Relaxed structures: Cs6TaNbPo8

In Cs6TaNbPo8, every Po atom was replaced by S, Se or Te. Each began in the structure of Cs6TaNbPo8, and the atoms and the lattice relaxed within its symmetry.

Cs6TaNbPo8 (P-43m), relaxed in SCAN (VASP):
{"group": "P-43m", "cell": {"a": 9.344}, "sites": [["Cs", "3c", 0, 0.5, 0.5], ["Cs", "3d", 0, 0, 0.5], ["Nb", "1a", 0, 0, 0], ["Po", "4e", 0.1672, 0.1672, 0.1672], ["Po", "4e", 0.3337, 0.3337, 0.6663], ["Ta", "1b", 0.5, 0.5, 0.5]]}

Cs6TaNbS8 (P-43m), relaxed in PBEsol (VASP):
{"group": "P-43m", "cell": {"a": 8.315}, "sites": [["Cs", "3c", 0, 0.5, 0.5], ["Cs", "3d", 0, 0, 0.5], ["Nb", "1a", 0, 0, 0], ["S", "4e", 0.1583, 0.1583, 0.1583], ["S", "4e", 0.3417, 0.3417, 0.6583], ["Ta", "1b", 0.5, 0.5, 0.5]]}

Cs6TaNbSe8 (P-43m), relaxed in PBEsol (VASP):
{"group": "P-43m", "cell": {"a": 8.581}, "sites": [["Cs", "3c", 0, 0.5, 0.5], ["Cs", "3d", 0, 0, 0.5], ["Nb", "1a", 0, 0, 0], ["Se", "4e", 0.1618, 0.1618, 0.1618], ["Se", "4e", 0.3382, 0.3382, 0.6618], ["Ta", "1b", 0.5, 0.5, 0.5]]}

Cs6TaNbTe8 (P-43m), relaxed in PBEsol (VASP):
{"group": "P-43m", "cell": {"a": 9.05}, "sites": [["Cs", "3c", 0, 0.5, 0.5], ["Cs", "3d", 0, 0, 0.5], ["Nb", "1a", 0, 0, 0], ["Ta", "1b", 0.5, 0.5, 0.5], ["Te", "4e", 0.1668, 0.1668, 0.1668], ["Te", "4e", 0.3333, 0.3333, 0.6667]]}

Cs6TaNbTe8 (P-43m), relaxed in SCAN (VASP):
{"group": "P-43m", "cell": {"a": 9.203}, "sites": [["Cs", "3c", 0, 0.5, 0.5], ["Cs", "3d", 0, 0, 0.5], ["Nb", "1a", 0, 0, 0], ["Ta", "1b", 0.5, 0.5, 0.5], ["Te", "4e", 0.1651, 0.1651, 0.1651], ["Te", "4e", 0.3361, 0.3361, 0.6639]]}

Cs6TaNbSe8 (P-43m), held on the lattice of Cs6TaNbPo8, relaxed in r2SCAN (VASP):
{"group": "P-43m", "cell": {"a": 9.388}, "sites": [["Cs", "3c", 0, 0.5, 0.5], ["Cs", "3d", 0, 0, 0.5], ["Nb", "1a", 0, 0, 0], ["Se", "4e", 0.1492, 0.1492, 0.1492], ["Se", "4e", 0.3511, 0.3511, 0.6489], ["Ta", "1b", 0.5, 0.5, 0.5]]}

Cs6TaNbSe8 (P-43m), held on the lattice of Cs6TaNbPo8, relaxed in PBEsol (VASP):
{"group": "P-43m", "cell": {"a": 9.184}, "sites": [["Cs", "3c", 0, 0.5, 0.5], ["Cs", "3d", 0, 0, 0.5], ["Nb", "1a", 0, 0, 0], ["Se", "4e", 0.1519, 0.1519, 0.1519], ["Se", "4e", 0.3482, 0.3482, 0.6518], ["Ta", "1b", 0.5, 0.5, 0.5]]}
